Relaxed structures: F-43m AlSb(110) on I-42d CuGaS2(110)

3 cells of AlSb(110) on 2 of CuGaS2(110), with [1-1-2] along [1-10]; the film is strained by −0.6% and −2.0% in the plane and +0.9% along its normal. The learned potential PET-MAD placed the film on the substrate, for up to three pairs of terminations. DFT then relaxed up to 6 Å on each side of the interface, with the rest of the substrate held and the rest of the film rigid, and the same atoms of each slab alone.

The interface (33 Al, 24 Cu, 24 Ga, 48 S and 33 Sb atoms), relaxed in r2SCAN+rVV10:
162
Lattice="4.3727 6.0972 0 -8.5019 6.0972 0 0 0 60.48" pbc="T T F"
S -3.189 2.337 7.59
S -5.254 8.434 7.59
S -7.486 5.406 7.914
S -1.048 5.406 7.914
Cu -1.369 3.237 8.443
Ga -5.573 6.471 8.435
Ga 0.864 6.471 8.435
Cu -3.434 9.334 8.443
Cu -6.149 8.968 9.612
Cu 0.289 8.968 9.612
S 0.088 2.283 9.822
S -4.242 5.25 9.79
S 2.195 5.25 9.79
Ga -2.126 6.092 9.787
Ga 4.312 6.092 9.787
S -1.976 8.38 9.822
S -3.174 2.287 11.656
Ga -1.013 3.061 11.666
S -7.455 5.346 11.673
S -1.018 5.346 11.673
Cu -5.294 6.093 11.651
Cu 1.143 6.093 11.651
S -5.239 8.384 11.656
Ga -3.078 9.158 11.666
Cu 0 0 13.542
S 0.029 2.285 13.544
Ga -4.251 3.049 13.542
Ga 2.186 3.049 13.542
S -4.22 5.337 13.54
S 2.218 5.337 13.54
Cu -2.065 6.097 13.542
S -2.035 8.382 13.544
S -3.187 2.288 15.42
Cu -1.032 3.049 15.418
S -1.003 5.334 15.416
Ga -5.283 6.097 15.418
Ga 1.154 6.097 15.418
S -5.252 8.385 15.42
Cu -3.097 9.146 15.418
S -3.067 11.431 15.416
Ga 0 0 17.294
S 0.031 2.288 17.292
Cu -4.251 3.049 17.294
Cu 2.186 3.049 17.294
S -4.221 5.334 17.295
S 2.216 5.334 17.295
Ga -2.065 6.097 17.294
S -2.033 8.385 17.292
Ga -1.032 3.049 19.169
S -7.438 5.337 19.171
S -1.001 5.337 19.171
Cu -5.283 6.097 19.169
Cu 1.154 6.097 19.169
S -5.254 8.382 19.168
S 1.183 8.382 19.168
Ga -3.097 9.146 19.169
Cu 0 0 21.045
S 0.029 2.285 21.047
Ga -4.251 3.049 21.045
Ga 2.186 3.049 21.045
S -4.22 5.337 21.044
S 2.218 5.337 21.044
Cu -2.065 6.097 21.045
S -2.035 8.382 21.047
S -3.187 2.288 22.923
Cu -1.032 3.049 22.921
S -1.003 5.334 22.919
Ga -5.283 6.097 22.921
Ga 1.154 6.097 22.921
S -5.252 8.385 22.923
Cu -3.097 9.146 22.921
S -3.067 11.431 22.919
S -2.007 8.433 24.741
Ga 0.021 0.052 24.809
S 0 2.326 24.792
Cu -4.21 3.06 24.842
Cu 2.147 3.067 24.768
S -4.206 5.347 24.826
S 2.24 5.342 24.811
Ga -2.064 6.146 24.764
Ga -3.215 9.258 26.5
S -0.967 5.369 26.627
S -5.308 8.364 26.626
Ga -1.03 3.069 26.703
S -7.411 5.436 26.719
Cu 1.217 6.069 26.738
S 1.199 8.346 26.72
Cu -5.135 6.073 26.835
Cu -2.503 6.277 27.978
S -2.25 8.495 28.339
S 0.057 2.472 28.594
S 2.304 5.293 28.615
Ga 0.005 8.927 28.609
Ga -6.17 9.092 28.64
Cu -8.397 6.241 28.739
S -4.23 5.137 28.79
Al -6.743 5.794 30.485
Al -2.921 6.384 30.47
Al 1.76 5.933 30.75
Sb -5.077 7.872 30.743
Sb -0.361 7.447 30.762
Sb -0.383 1.04 31.359
Sb -2.846 4.75 32.672
Al -0.722 3.196 32.799
Sb -2.612 10.595 32.836
Al -0.46 9.088 32.877
Sb 1.497 4.548 32.971
Al -4.847 9.19 32.98
Sb -0.653 1.587 34.974
Al -7.018 6.083 34.992
Al -2.723 6.087 34.999
Al 1.576 6.139 35.073
Sb -4.859 7.615 35.083
Sb -0.567 7.639 35.074
Al -0.616 3.061 37.228
Sb -2.756 4.608 37.228
Sb 1.536 4.608 37.228
Al -4.826 9.158 37.228
Al -0.535 9.158 37.228
Sb -2.675 10.705 37.228
Sb -0.651 1.559 39.427
Al -7.013 6.11 39.427
Al -2.721 6.11 39.427
Al 1.571 6.11 39.427
Sb -4.861 7.657 39.427
Sb -0.57 7.657 39.427
Al -0.616 3.061 41.626
Sb -2.756 4.608 41.627
Sb 1.536 4.608 41.627
Al -4.826 9.158 41.626
Al -0.535 9.158 41.626
Sb -2.675 10.705 41.627
Sb -0.651 1.559 43.826
Al -7.013 6.11 43.826
Al -2.721 6.11 43.826
Al 1.571 6.11 43.826
Sb -4.861 7.657 43.826
Sb -0.57 7.657 43.826
Al -0.616 3.061 46.025
Sb -2.756 4.608 46.025
Sb 1.536 4.608 46.025
Al -4.826 9.158 46.025
Al -0.535 9.158 46.025
Sb -2.675 10.705 46.025
Sb -0.653 1.592 48.249
Al -7.016 6.131 48.197
Al -2.724 6.131 48.197
Al 1.567 6.131 48.197
Sb -4.863 7.689 48.249
Sb -0.572 7.689 48.249
Sb -2.761 4.597 50.372
Sb 1.53 4.597 50.372
Sb -2.68 10.694 50.372
Al -0.622 3.034 50.524
Al -4.832 9.131 50.524
Al -0.54 9.131 50.524
Al -7.027 6.605 52.061
Al -2.735 6.605 52.061
Al 1.556 6.605 52.061
Sb -0.668 1.772 52.882
Sb -4.878 7.87 52.882
Sb -0.587 7.87 52.882

The strained slab of F-43m AlSb(110) alone (33 Al and 33 Sb atoms), relaxed in r2SCAN+rVV10:
66
Lattice="4.3727 6.0972 0 -8.5019 6.0972 0 0 0 35.84" pbc="T T F"
Sb -0.687 1.896 6.659
Sb -4.897 7.993 6.659
Sb -0.606 7.992 6.659
Al -7.047 6.713 7.467
Al -2.755 6.711 7.467
Al 1.536 6.712 7.467
Al -0.647 3.146 9.029
Al -4.858 9.243 9.029
Al -0.567 9.243 9.029
Sb -2.786 4.706 9.169
Sb 1.506 4.707 9.168
Sb -2.704 10.804 9.168
Sb -0.674 1.704 11.297
Sb -4.885 7.801 11.297
Sb -0.593 7.801 11.297
Al -7.039 6.241 11.351
Al -2.747 6.241 11.351
Al 1.544 6.241 11.351
Al -0.642 3.177 13.522
Sb -2.782 4.724 13.522
Sb 1.51 4.724 13.522
Al -4.852 9.274 13.522
Al -0.561 9.274 13.522
Sb -2.701 10.821 13.522
Sb -0.677 1.675 15.721
Al -7.038 6.226 15.721
Al -2.747 6.226 15.721
Al 1.545 6.226 15.721
Sb -4.887 7.772 15.721
Sb -0.595 7.772 15.721
Al -0.642 3.177 17.92
Sb -2.782 4.724 17.921
Sb 1.51 4.724 17.921
Al -4.852 9.274 17.92
Al -0.561 9.274 17.92
Sb -2.701 10.821 17.921
Sb -0.677 1.675 20.12
Al -7.038 6.226 20.12
Al -2.747 6.226 20.12
Al 1.545 6.226 20.12
Sb -4.887 7.772 20.12
Sb -0.595 7.772 20.12
Al -0.642 3.177 22.319
Sb -2.782 4.724 22.319
Sb 1.51 4.724 22.319
Al -4.852 9.274 22.319
Al -0.561 9.274 22.319
Sb -2.701 10.821 22.319
Sb -0.679 1.708 24.543
Al -7.042 6.247 24.491
Al -2.75 6.247 24.491
Al 1.541 6.247 24.491
Sb -4.889 7.805 24.543
Sb -0.597 7.805 24.543
Sb -2.787 4.713 26.666
Sb 1.504 4.713 26.666
Sb -2.706 10.81 26.666
Al -0.647 3.15 26.818
Al -4.858 9.247 26.818
Al -0.566 9.247 26.818
Al -7.053 6.721 28.355
Al -2.761 6.721 28.355
Al 1.53 6.721 28.355
Sb -0.694 1.888 29.176
Sb -4.904 7.986 29.176
Sb -0.612 7.986 29.176
